Relaxed structures from a DFT study of one He atom in hydrogenated amorphous silicon carbide (SiC:H) with 42% H (modelled as Si40C44H60)

They can include metastable forms, forms that only their symmetry keeps from distorting, and reference structures, such as a clean host or a free molecule. Many lattices were held, and may come from another functional. Learned potentials proposed many of the starting structures, and made any amorphous part.

A cell of the film with one added He (44 C, 60 H, 1 He and 40 Si atoms), relaxed in r2SCAN+rVV10:
145
Lattice="11.5108 0.0147 0.3365 0.017 11.3964 0.351 0.337 0.3487 11.2962" pbc="T T T"
C 2.859 0.779 0.287
H 0.668 6.464 0.277
H 7.407 1.226 0.366
Si 1.094 1.453 0.447
H 10.22 3.795 0.455
H 6.619 8.041 0.531
C 4.083 3.749 0.591
H 8.917 6.178 0.611
H 3.13 4.284 0.666
C 8.013 0.479 0.926
C 11.132 0.312 1.012
Si 10.339 8.062 0.97
H 5.344 10.138 1.104
Si 9.589 1.465 1.241
H 6.905 5.356 1.431
C 9.426 6.554 1.509
H 4.468 3.582 1.601
Si 1.678 8.91 1.705
H 10.176 5.791 1.768
C 1.028 2.513 2.003
H 1.76 3.332 2.037
C 5.245 10.5 2.135
H 1.905 5.702 2.214
Si 6.719 0.149 2.292
H 4.704 6.682 2.279
Si 3.568 11.424 2.256
H 6.69 8.436 2.382
C 11.228 8.894 2.442
H 6.201 1.54 2.5
H 11.551 2.984 2.473
H 7.76 4.256 2.495
C 7.161 5.178 2.485
H 9.623 1.97 2.646
Si 2.312 7.043 2.711
H 8.274 8.983 2.781
Si 8.284 6.629 2.944
C 2.757 9.863 2.927
Si 11.018 10.673 2.874
H 6.231 4.979 3.011
H 3.764 2.255 3.097
C 4.182 7.19 3.105
C 7.47 8.309 3.139
Si 4.424 9.108 3.211
C 3.343 1.26 3.281
H 9.637 10.847 3.375
Si 1.493 1.462 3.548
H 11.403 4.959 3.818
C 0.637 11.162 4.024
H 3.831 0.866 4.18
C 1.233 7.721 4.192
Si 10.875 8.084 4.214
H 4.111 4.789 4.299
H 1.887 5.067 4.305
C 7.292 11.007 4.368
C 9.381 6.636 4.464
Si 1.806 9.687 4.497
H 8.328 11.315 4.508
H 0.624 3.414 4.643
H 6.67 0.229 4.699
Si 4.513 6.179 4.692
Si 6.923 9.197 4.731
H 8.554 3.703 4.755
H 6.462 4.774 4.935
Si 10.46 5.236 4.942
C 5.075 9.251 4.949
H 10.016 2.753 5.022
H 9.786 0.423 5.086
C 1.231 2.605 5.061
H 2.222 3.063 5.198
Si 1.599 6.203 5.205
C 9.495 3.668 5.321
C 6.273 5.758 5.381
H 4.805 8.286 5.408
H 4.528 0.339 5.818
Si 7.981 6.569 5.816
C 10.593 9.154 5.78
Si 11.01 11.032 5.769
C 3.2 6.599 6.073
C 7.569 8.31 6.284
H 5.964 5.502 6.408
C 11.489 5.919 6.411
C 2.524 9.809 6.397
Si 4.405 10.263 6.361
H 8.269 11.468 6.532
Si 0.598 2.126 6.779
H 3.428 5.862 6.859
Si 9.076 9.143 6.907
Si 11.401 7.781 6.997
Si 2.332 8.037 7.015
C 11.551 0.34 7.067
Si 9.181 3.77 7.152
C 8.439 5.523 7.391
C 8.482 10.892 7.436
H 5.394 7.139 7.531
H 8.139 2.809 7.62
Si 0.27 4.911 7.62
H 1.725 4.603 7.736
H 7.43 5.231 7.733
Si 6.388 8.218 7.742
H 3.801 0.411 7.922
C 5.502 9.852 7.873
Si 1.54 10.777 7.859
H 6.394 1.043 7.952
C 10.812 3.336 8.013
C 10.012 8.071 8.238
H 4.489 3.038 8.428
Si 6.893 11.033 8.434
Si 9.987 11.391 8.423
C 2.857 0.31 8.475
Si 2.188 2.066 8.579
Si 8.882 6.71 8.781
C 2.732 7.783 8.823
H 4.866 9.823 8.769
H 2.571 6.71 9.009
H 3.8 7.962 9
C 3.656 3.103 9.141
H 11.505 5.77 9.143
H 3.381 4.162 9.231
C 7.332 7.641 9.293
Si 10.426 9.424 9.449
C 0.66 10.05 9.413
C 9.943 0.878 9.68
Si 10.692 2.602 9.775
He 6.947 4.141 9.83
H 6.644 6.923 9.771
C 0.927 2.028 9.927
H 9.359 5.939 9.964
Si 1.706 8.693 10.1
C 7.255 10.647 10.21
H 11.503 6.981 10.492
H 4.812 10.996 10.452
Si 7.717 8.888 10.649
Si 3.365 11.189 10.602
H 5.637 1.958 10.717
H 6.401 11.02 10.776
Si 11.609 11.696 10.776
Si 4.265 2.536 10.862
C 0.52 7.552 10.921
C 9.512 9.393 11.113
Si 8.806 11.217 11.057
H 8.927 3.677 11.243
C 9.96 3.318 11.344
C 2.783 9.553 11.313
H 5.123 4.765 11.371
H 3.715 8.979 11.48

A cell of the film with one added He (44 C, 60 H, 1 He and 40 Si atoms), relaxed in r2SCAN+rVV10:
145
Lattice="11.5108 0.0147 0.3365 0.017 11.3964 0.351 0.337 0.3487 11.2962" pbc="T T T"
C 2.862 0.777 0.284
H 0.664 6.467 0.274
H 7.403 1.227 0.369
Si 1.097 1.456 0.443
H 10.19 3.808 0.448
H 6.619 8.046 0.533
C 4.216 3.683 0.606
H 8.915 6.181 0.615
H 3.308 4.285 0.717
C 8.011 0.48 0.928
C 11.131 0.318 1.011
Si 10.336 8.066 0.97
H 5.342 10.137 1.106
Si 9.586 1.47 1.239
H 6.902 5.362 1.434
C 9.424 6.558 1.512
H 4.612 3.459 1.601
Si 1.67 8.913 1.707
H 10.176 5.797 1.771
C 1.037 2.519 1.996
H 1.778 3.331 2.026
C 5.243 10.5 2.136
H 1.906 5.702 2.21
Si 6.718 0.147 2.294
H 4.704 6.682 2.288
Si 3.566 11.424 2.255
H 6.671 8.42 2.39
C 11.222 8.899 2.443
H 6.2 1.538 2.505
H 11.565 3.001 2.463
H 7.757 4.258 2.494
C 7.159 5.18 2.487
H 9.624 1.98 2.642
Si 2.309 7.045 2.71
H 8.253 8.986 2.768
Si 8.281 6.631 2.947
C 2.754 9.864 2.926
Si 11.014 10.679 2.873
H 6.23 4.981 3.013
H 3.764 2.255 3.1
C 4.177 7.192 3.109
C 7.46 8.307 3.14
Si 4.42 9.109 3.213
C 3.341 1.26 3.281
H 9.634 10.854 3.372
Si 1.492 1.467 3.546
H 11.395 4.957 3.82
C 0.634 11.167 4.022
H 3.828 0.863 4.18
C 1.228 7.724 4.191
Si 10.87 8.088 4.214
H 4.106 4.792 4.303
H 1.881 5.071 4.304
C 7.291 11.005 4.37
C 9.376 6.638 4.467
Si 1.802 9.692 4.496
H 8.329 11.311 4.507
H 0.611 3.413 4.639
H 6.672 0.23 4.7
Si 4.507 6.182 4.697
Si 6.919 9.197 4.732
H 8.544 3.708 4.762
H 6.457 4.777 4.936
Si 10.454 5.238 4.945
H 10.004 2.755 5.025
C 5.071 9.254 4.951
H 9.783 0.429 5.085
C 1.225 2.61 5.057
H 2.213 3.075 5.192
Si 1.593 6.207 5.204
C 9.486 3.671 5.326
C 6.268 5.759 5.384
H 4.799 8.289 5.41
H 4.525 0.342 5.819
Si 7.975 6.57 5.82
C 10.588 9.16 5.779
Si 11.006 11.037 5.767
C 3.194 6.603 6.074
C 7.564 8.312 6.286
H 5.959 5.5 6.411
C 11.483 5.922 6.411
C 2.519 9.814 6.395
Si 4.401 10.266 6.362
H 8.265 11.472 6.532
Si 0.596 2.131 6.777
H 3.42 5.867 6.863
Si 9.072 9.146 6.906
Si 11.397 7.785 6.995
Si 2.324 8.042 7.012
C 11.548 0.345 7.065
Si 9.176 3.773 7.158
C 8.434 5.526 7.397
C 8.478 10.895 7.435
H 5.391 7.141 7.537
H 8.137 2.814 7.635
Si 0.27 4.913 7.618
H 1.725 4.601 7.725
H 7.426 5.233 7.748
Si 6.384 8.22 7.745
H 3.799 0.415 7.922
H 6.389 1.045 7.948
C 5.499 9.855 7.874
Si 1.537 10.782 7.857
C 10.811 3.339 8.013
C 10.01 8.076 8.236
H 4.472 3.091 8.432
Si 6.89 11.037 8.433
Si 9.983 11.395 8.422
C 2.855 0.316 8.474
Si 2.185 2.072 8.578
Si 8.882 6.715 8.783
C 2.729 7.796 8.818
H 4.864 9.829 8.771
H 2.591 6.721 9.01
H 3.794 7.996 8.983
H 11.514 5.772 9.144
C 3.642 3.118 9.153
H 3.344 4.168 9.274
C 7.332 7.644 9.294
Si 10.422 9.429 9.448
C 0.656 10.056 9.411
C 9.94 0.881 9.679
Si 10.69 2.605 9.773
H 6.65 6.921 9.77
C 0.925 2.03 9.925
H 9.363 5.948 9.966
Si 1.699 8.696 10.098
C 7.252 10.651 10.209
H 11.494 6.984 10.492
H 4.802 10.975 10.451
H 5.636 1.896 10.64
Si 7.715 8.892 10.649
Si 3.358 11.186 10.6
Si 4.287 2.51 10.846
H 6.397 11.024 10.774
Si 11.606 11.7 10.775
C 0.514 7.554 10.919
He 4.594 6.936 11.117
C 9.51 9.397 11.112
Si 8.803 11.221 11.057
H 8.907 3.662 11.222
C 9.946 3.321 11.337
C 2.769 9.558 11.314
H 5.297 4.652 11.387
H 3.704 8.996 11.489

A cell of the film with one added He (44 C, 60 H, 1 He and 40 Si atoms), relaxed in r2SCAN+rVV10:
145
Lattice="11.5108 0.0147 0.3365 0.017 11.3964 0.351 0.337 0.3487 11.2962" pbc="T T T"
C 2.866 0.777 0.282
H 0.665 6.505 0.312
H 7.404 1.231 0.372
Si 1.099 1.451 0.441
H 10.191 3.808 0.45
H 6.609 8.052 0.532
C 4.231 3.693 0.594
H 8.909 6.185 0.617
H 3.316 4.268 0.772
C 8.01 0.482 0.929
C 11.132 0.315 1.01
Si 10.327 8.072 0.972
H 5.342 10.139 1.105
Si 9.588 1.469 1.24
H 6.898 5.36 1.438
C 9.419 6.562 1.513
H 4.695 3.47 1.559
Si 1.671 8.913 1.707
H 10.172 5.801 1.769
C 1.036 2.517 1.993
H 1.776 3.329 2.023
C 5.243 10.5 2.136
H 1.904 5.704 2.211
Si 6.717 0.148 2.294
H 4.699 6.683 2.282
Si 3.567 11.425 2.254
H 6.688 8.44 2.384
C 11.22 8.899 2.445
H 6.198 1.539 2.503
H 11.563 2.999 2.458
H 7.758 4.259 2.499
C 7.158 5.181 2.491
H 9.626 1.979 2.642
Si 2.307 7.046 2.712
H 8.271 8.984 2.787
Si 8.279 6.632 2.95
C 2.753 9.865 2.927
Si 11.014 10.679 2.875
H 6.229 4.98 3.02
H 3.76 2.26 3.087
C 4.176 7.192 3.107
C 7.465 8.312 3.143
Si 4.42 9.109 3.212
C 3.342 1.265 3.276
H 9.634 10.858 3.374
Si 1.492 1.468 3.544
H 11.393 4.957 3.821
C 0.634 11.168 4.024
H 3.832 0.875 4.176
C 1.227 7.725 4.193
Si 10.869 8.088 4.216
H 4.105 4.791 4.301
H 1.88 5.072 4.303
C 7.288 11.008 4.371
C 9.374 6.638 4.47
Si 1.801 9.691 4.497
H 8.325 11.315 4.511
H 0.617 3.418 4.639
H 6.667 0.232 4.7
Si 4.506 6.181 4.696
Si 6.917 9.199 4.734
H 8.544 3.705 4.763
H 6.455 4.775 4.943
Si 10.452 5.237 4.947
H 10.006 2.755 5.029
C 5.069 9.254 4.95
H 9.783 0.429 5.085
C 1.227 2.611 5.056
H 2.217 3.072 5.193
Si 1.592 6.207 5.205
C 9.485 3.67 5.329
C 6.266 5.759 5.387
H 4.798 8.289 5.409
H 4.52 0.343 5.816
Si 7.973 6.571 5.823
C 10.587 9.16 5.782
Si 11.006 11.037 5.769
C 3.193 6.601 6.074
C 7.562 8.313 6.287
H 5.956 5.504 6.414
C 11.483 5.921 6.412
C 2.518 9.811 6.396
Si 4.398 10.266 6.361
H 8.264 11.472 6.532
Si 0.596 2.132 6.776
H 3.42 5.864 6.861
Si 9.07 9.147 6.908
Si 11.394 7.785 6.999
Si 2.325 8.039 7.016
C 11.547 0.346 7.066
Si 9.175 3.772 7.16
C 8.431 5.525 7.401
C 8.477 10.896 7.435
H 5.386 7.145 7.533
H 8.136 2.813 7.637
Si 0.257 4.92 7.627
H 7.423 5.23 7.749
Si 6.38 8.223 7.744
H 1.712 4.63 7.774
H 3.798 0.409 7.92
H 6.387 1.048 7.944
C 5.496 9.858 7.872
Si 1.535 10.78 7.858
C 10.811 3.339 8.014
C 10.005 8.074 8.239
H 4.489 3.025 8.418
Si 6.887 11.04 8.431
Si 9.982 11.395 8.422
C 2.854 0.311 8.473
Si 2.187 2.069 8.577
Si 8.874 6.716 8.787
C 2.722 7.785 8.825
H 4.86 9.829 8.768
H 2.561 6.712 9.009
H 3.789 7.964 9.004
C 3.661 3.101 9.137
H 11.459 5.785 9.139
H 3.403 4.164 9.226
C 7.323 7.649 9.295
Si 10.418 9.429 9.45
C 0.654 10.054 9.411
C 9.939 0.881 9.68
Si 10.692 2.603 9.773
H 6.637 6.929 9.774
C 0.926 2.024 9.923
H 9.344 5.951 9.976
Si 1.694 8.696 10.101
C 7.248 10.657 10.208
H 4.804 10.972 10.448
H 11.505 6.963 10.517
H 5.643 1.895 10.648
Si 7.707 8.898 10.649
Si 3.361 11.183 10.599
Si 4.293 2.512 10.842
He 1.612 4.814 10.762
H 6.394 11.033 10.773
Si 11.605 11.697 10.774
C 0.51 7.563 10.931
C 9.503 9.4 11.113
Si 8.8 11.224 11.056
H 8.91 3.661 11.221
C 9.949 3.32 11.337
H 5.261 4.69 11.337
C 2.772 9.553 11.314
H 3.703 8.978 11.48

A cell of the film with one added He (44 C, 60 H, 1 He and 40 Si atoms), relaxed in r2SCAN+rVV10:
145
Lattice="11.5108 0.0147 0.3365 0.017 11.3964 0.351 0.337 0.3487 11.2962" pbc="T T T"
C 2.862 0.787 0.263
H 7.403 1.229 0.347
H 0.665 6.471 0.257
Si 1.095 1.461 0.423
H 10.189 3.811 0.427
H 6.616 8.045 0.513
C 4.155 3.735 0.563
H 8.921 6.182 0.594
H 3.218 4.289 0.688
C 8.01 0.483 0.908
C 11.131 0.322 0.991
Si 10.337 8.07 0.951
H 5.342 10.147 1.085
Si 9.585 1.473 1.219
H 6.908 5.37 1.399
C 9.426 6.562 1.492
H 4.585 3.549 1.552
Si 1.673 8.918 1.685
H 10.178 5.801 1.755
C 1.031 2.523 1.977
H 1.767 3.338 2.011
C 5.243 10.508 2.116
H 1.902 5.709 2.191
Si 3.566 11.432 2.234
Si 6.717 0.154 2.275
H 4.699 6.69 2.257
H 11.556 2.999 2.446
H 6.693 8.453 2.36
C 11.223 8.903 2.422
H 6.2 1.546 2.485
H 7.75 4.266 2.47
C 7.155 5.19 2.455
H 9.621 1.983 2.622
Si 2.308 7.051 2.69
H 8.277 8.991 2.769
Si 8.28 6.638 2.924
C 2.754 9.871 2.906
Si 11.015 10.683 2.853
H 6.22 4.995 2.974
H 3.76 2.266 3.072
C 4.177 7.198 3.084
C 7.469 8.318 3.12
Si 4.42 9.115 3.19
C 3.341 1.27 3.259
H 9.634 10.858 3.353
Si 1.49 1.471 3.526
H 11.393 4.961 3.799
C 0.634 11.171 4.003
H 3.83 0.877 4.158
C 1.228 7.728 4.17
Si 10.87 8.092 4.194
H 4.109 4.798 4.276
H 1.88 5.074 4.282
C 9.374 6.643 4.445
C 7.288 11.012 4.35
Si 1.802 9.695 4.476
H 8.325 11.32 4.49
H 0.614 3.42 4.62
H 6.667 0.234 4.681
H 8.541 3.711 4.74
Si 4.509 6.188 4.671
Si 6.919 9.204 4.712
H 6.467 4.795 4.886
Si 10.451 5.242 4.923
C 5.071 9.256 4.929
C 1.223 2.613 5.038
H 10.002 2.759 5.003
H 9.782 0.43 5.065
H 2.213 3.075 5.175
Si 1.593 6.21 5.183
C 9.483 3.675 5.304
C 6.27 5.766 5.354
H 4.801 8.29 5.386
He 5.748 2.571 5.679
Si 11.006 11.039 5.748
H 4.516 0.34 5.797
Si 7.974 6.577 5.798
C 10.589 9.162 5.76
C 3.195 6.604 6.051
C 7.565 8.318 6.265
Si 4.399 10.266 6.341
H 5.963 5.484 6.375
C 11.482 5.925 6.39
C 2.518 9.813 6.376
H 8.264 11.476 6.514
Si 0.592 2.133 6.756
H 3.423 5.867 6.838
Si 9.072 9.15 6.887
C 11.547 0.347 7.046
Si 11.396 7.787 6.976
Si 2.327 8.041 6.994
Si 9.172 3.777 7.136
C 8.431 5.53 7.375
C 8.477 10.899 7.416
H 5.394 7.14 7.508
H 8.13 2.818 7.609
Si 0.265 4.917 7.599
H 1.719 4.609 7.713
H 7.423 5.238 7.725
Si 6.383 8.222 7.722
Si 1.536 10.783 7.837
H 3.797 0.418 7.9
H 6.386 1.046 7.934
C 5.497 9.856 7.853
C 10.807 3.342 7.992
C 10.008 8.077 8.217
H 4.474 3.076 8.404
Si 6.888 11.037 8.415
Si 9.983 11.397 8.403
C 2.853 0.319 8.453
Si 2.182 2.074 8.556
H 4.861 9.827 8.749
Si 8.878 6.717 8.763
C 2.728 7.788 8.802
H 2.564 6.716 8.988
H 3.796 7.965 8.979
C 3.642 3.118 9.121
H 11.499 5.775 9.123
H 3.353 4.172 9.227
C 7.328 7.648 9.273
Si 10.422 9.43 9.429
C 0.657 10.057 9.392
C 9.94 0.883 9.66
Si 10.688 2.608 9.752
H 6.642 6.927 9.751
C 0.923 2.034 9.904
H 9.356 5.948 9.946
Si 1.702 8.699 10.079
C 7.251 10.652 10.191
H 4.807 10.995 10.428
H 11.499 6.988 10.473
H 5.638 1.942 10.646
Si 7.713 8.893 10.63
Si 3.362 11.194 10.579
Si 4.275 2.534 10.827
H 6.397 11.026 10.757
Si 11.606 11.702 10.755
C 0.517 7.559 10.901
Si 8.803 11.222 11.038
C 9.509 9.398 11.092
H 8.906 3.666 11.203
C 9.944 3.324 11.316
H 5.187 4.739 11.316
C 2.779 9.56 11.292
H 3.711 8.987 11.46

A cell of the film with one added He (44 C, 60 H, 1 He and 40 Si atoms), relaxed in r2SCAN+rVV10:
145
Lattice="11.5108 0.0147 0.3365 0.017 11.3964 0.351 0.337 0.3487 11.2962" pbc="T T T"
C 2.85 0.776 0.314
H 0.658 6.463 0.305
H 7.399 1.227 0.394
Si 1.086 1.451 0.474
H 10.21 3.795 0.482
C 4.087 3.743 0.616
H 8.904 6.18 0.638
H 6.607 8.041 0.557
H 3.146 4.302 0.659
C 11.123 0.311 1.039
C 8.004 0.478 0.954
Si 10.329 8.061 0.998
H 5.334 10.136 1.131
Si 9.581 1.464 1.269
H 6.923 5.317 1.463
C 9.415 6.553 1.535
H 4.435 3.571 1.639
Si 1.668 8.908 1.733
H 10.165 5.788 1.791
C 1.023 2.512 2.028
H 1.758 3.329 2.06
H 1.896 5.699 2.242
C 5.236 10.498 2.162
Si 6.71 0.146 2.319
H 4.694 6.681 2.306
Si 3.559 11.422 2.283
H 6.676 8.429 2.41
H 6.191 1.538 2.527
H 11.548 2.987 2.499
C 7.159 5.165 2.526
C 11.218 8.893 2.469
H 7.755 4.242 2.57
H 9.615 1.97 2.673
Si 2.303 7.041 2.739
H 8.26 8.978 2.805
Si 11.009 10.672 2.901
H 6.22 4.981 3.039
Si 8.275 6.626 2.973
C 2.748 9.861 2.954
H 3.758 2.251 3.13
C 4.172 7.188 3.132
C 7.457 8.304 3.166
Si 4.415 9.106 3.238
C 3.334 1.256 3.309
H 9.628 10.846 3.402
Si 1.485 1.461 3.575
H 11.395 4.959 3.846
C 0.629 11.161 4.051
H 3.82 0.859 4.209
C 1.224 7.719 4.219
Si 10.866 8.083 4.241
H 4.103 4.787 4.326
H 1.879 5.066 4.333
C 7.283 11.004 4.394
C 9.374 6.636 4.491
Si 1.796 9.686 4.524
H 8.32 11.312 4.534
H 6.661 0.227 4.725
H 0.617 3.414 4.67
Si 4.504 6.178 4.72
H 8.546 3.702 4.784
Si 6.913 9.195 4.757
H 10.009 2.753 5.049
H 6.452 4.77 4.97
Si 10.452 5.236 4.971
C 5.065 9.25 4.976
H 9.777 0.422 5.112
C 1.222 2.604 5.088
H 2.214 3.061 5.226
Si 1.59 6.202 5.233
C 9.488 3.667 5.349
C 6.264 5.758 5.409
H 4.794 8.285 5.435
H 4.519 0.338 5.845
Si 7.973 6.569 5.842
C 10.584 9.154 5.808
Si 11.001 11.031 5.796
C 3.192 6.598 6.1
C 7.56 8.309 6.31
H 5.956 5.51 6.438
C 11.48 5.918 6.439
C 2.514 9.808 6.424
Si 4.395 10.262 6.388
H 8.26 11.468 6.559
Si 0.589 2.126 6.806
H 3.42 5.861 6.887
Si 9.067 9.142 6.933
Si 11.392 7.781 7.025
Si 2.323 8.036 7.042
C 11.542 0.34 7.094
Si 9.173 3.769 7.18
C 8.431 5.523 7.417
C 8.473 10.891 7.463
Si 0.262 4.91 7.648
H 5.384 7.14 7.558
H 8.132 2.809 7.651
H 1.717 4.604 7.767
H 7.421 5.231 7.758
Si 6.378 8.218 7.769
H 3.792 0.409 7.95
C 5.493 9.853 7.9
Si 1.53 10.776 7.886
H 6.384 1.043 7.976
C 10.804 3.335 8.041
C 10.003 8.07 8.265
C 2.848 0.308 8.502
H 4.477 3.035 8.452
Si 6.884 11.033 8.46
Si 9.978 11.39 8.45
Si 2.178 2.064 8.606
Si 8.873 6.709 8.808
H 4.857 9.823 8.796
C 2.724 7.784 8.851
H 2.568 6.71 9.037
H 3.791 7.968 9.027
C 3.646 3.1 9.168
H 11.492 5.769 9.171
H 3.371 4.16 9.259
C 7.323 7.641 9.319
C 0.651 10.049 9.44
Si 10.416 9.424 9.477
C 9.934 0.877 9.707
Si 10.683 2.601 9.802
H 6.636 6.922 9.797
He 6.995 4.085 9.877
C 0.918 2.026 9.954
H 9.349 5.939 9.991
Si 1.695 8.691 10.127
C 7.246 10.647 10.236
H 11.493 6.98 10.519
H 4.801 10.991 10.48
Si 3.355 11.186 10.629
H 5.627 1.945 10.739
Si 7.707 8.888 10.675
H 6.392 11.02 10.802
Si 11.599 11.695 10.803
Si 4.258 2.53 10.887
C 0.51 7.551 10.948
C 9.502 9.392 11.14
Si 8.797 11.216 11.085
H 8.917 3.675 11.271
C 2.773 9.551 11.34
C 9.95 3.317 11.371
H 5.161 4.736 11.418
H 3.705 8.976 11.507

A cell of the film with one added He (44 C, 60 H, 1 He and 40 Si atoms), relaxed in r2SCAN+rVV10:
145
Lattice="11.2553 -0.079 0.1815 -0.0796 11.4437 -0.0946 0.1815 -0.0948 11.2771" pbc="T T T"
Si 0.398 6.781 0.042
C 0.792 2.994 0.054
H 6.092 7.762 0.104
C 6.627 2.821 0.372
C 2.008 5.899 0.351
C 1.694 0.093 0.609
H 9.585 5.565 0.576
H 1.77 8.854 0.685
H 3.259 3.568 0.88
Si 7.901 1.585 1.007
Si 1.915 4.183 0.989
H 2.703 6.467 0.979
H 4.341 9.982 1.007
C 9.373 2.81 1.09
H 4.459 1.686 1.212
H 6.394 3.508 1.2
Si 8.835 7.986 1.163
Si 11.017 11.254 1.205
H 7.607 5.79 1.325
Si 11.01 2.045 1.569
C 10.696 7.643 1.557
C 8.037 9.683 1.626
H 8.991 3.67 1.657
H 6.974 9.433 1.76
H 11.216 8.538 1.905
C 7.825 6.628 2.001
C 4.195 1.415 2.236
Si 2.378 0.741 2.261
H 6.862 7.009 2.353
H 10.678 6.96 2.42
H 5.401 10.369 2.518
C 7.407 0.958 2.775
C 0.874 1.86 2.829
H 4.025 4.188 2.772
C 1.482 4.634 2.785
H 0.432 4.981 2.761
H 8.351 6.225 2.876
Si 5.548 0.343 3.044
C 10.44 10.802 2.988
Si 8.499 10.89 3.037
H 2.084 5.507 3.059
He 4.058 7.793 3.161
Si 4.298 2.887 3.427
H 8.566 3.414 3.538
H 9.667 8.154 3.829
H 2.126 10.075 3.784
C 2.026 11.166 3.765
Si 1.442 3.18 3.923
Si 0.372 0.511 4.007
Si 7.548 2.418 3.954
Si 10.152 9.461 4.341
C 5.87 3.121 4.359
H 6.074 5.893 4.357
H 6.98 8.207 4.632
C 2.999 2.462 4.706
C 5.034 0.324 4.875
C 8.639 10.403 4.874
Si 3.159 0.583 5.125
H 9.798 4.695 5.11
H 3.297 5.436 5.137
H 5.219 10.782 5.164
Si 5.736 4.762 5.259
H 0.876 8.581 5.372
Si 5.863 1.794 5.723
C 7.811 1.86 5.729
Si 7.615 9.076 5.665
Si 0.096 3.089 5.752
H 10.222 6.647 5.804
C 11.2 9.011 5.838
C 10.969 1.08 5.931
C 3.951 4.98 5.895
Si 9.104 0.492 6.101
C 9.89 4.166 6.065
H 0.222 9.992 6.211
Si 3.242 3.29 6.335
H 4.414 8.311 6.547
Si 8.279 3.455 6.648
H 4.011 5.7 6.716
H 6.229 10.96 6.65
C 6.818 4.748 6.8
H 10.161 4.924 6.808
Si 10.209 7.707 6.841
C 6.563 9.951 6.839
C 2.574 0.261 6.945
H 2.507 8.987 6.918
C 1.474 3.08 7.102
C 8.408 8.104 7.14
C 4.787 2.365 7.174
Si 1.03 1.225 7.278
H 2.801 7.138 7.516
Si 5.244 8.994 7.573
Si 7.303 6.495 7.734
C 8.772 0.046 7.897
H 0.181 6.1 7.851
Si 2.632 10.096 7.88
H 8.662 2.943 7.987
H 1.254 3.619 8.034
Si 3.979 0.875 8.065
Si 5.786 3.692 8.093
Si 7.874 9.851 8.122
H 7.923 0.691 8.191
H 2.369 5.734 8.427
C 10.974 6.957 8.404
H 10.477 9.782 8.438
C 4.397 10.488 8.412
H 9.585 0.34 8.55
C 2.725 6.772 8.548
C 5.923 7.525 8.637
H 8.397 4.481 8.735
H 6.763 2.911 8.89
C 0.5 0.856 9.067
C 8.203 5.502 9.055
H 3.02 2.673 9.178
C 4.82 4.696 9.349
Si 4.467 6.532 9.31
Si 1.197 7.697 9.259
H 10.844 1.358 9.44
C 1.594 9.557 9.378
H 3.847 4.221 9.507
Si 11.261 10.452 9.51
C 3.308 1.708 9.62
H 10.157 3.071 9.585
Si 9.681 6.352 9.693
C 7.168 9.953 9.93
H 7.57 5.423 9.954
Si 5.355 10.586 10.022
H 9.287 8.61 10.087
Si 7.008 8.116 10.173
H 4.116 1.953 10.315
H 5.353 4.522 10.296
H 5.56 0.559 10.51
Si 1.71 1.372 10.501
C 8.811 7.743 10.542
H 2.633 5.769 10.636
H 4.378 6.896 10.735
H 7.299 3.31 10.865
Si 10.587 3.522 10.936
C 10.497 5.355 11.039
H 4.458 8.601 11.112
Si 2.434 9.858 11.078
C 10.271 10.352 11.078
H 5.873 2.35 11.242
C 4.287 9.678 11.234
H 10.423 9.289 11.294
Si 8.382 10.658 11.296
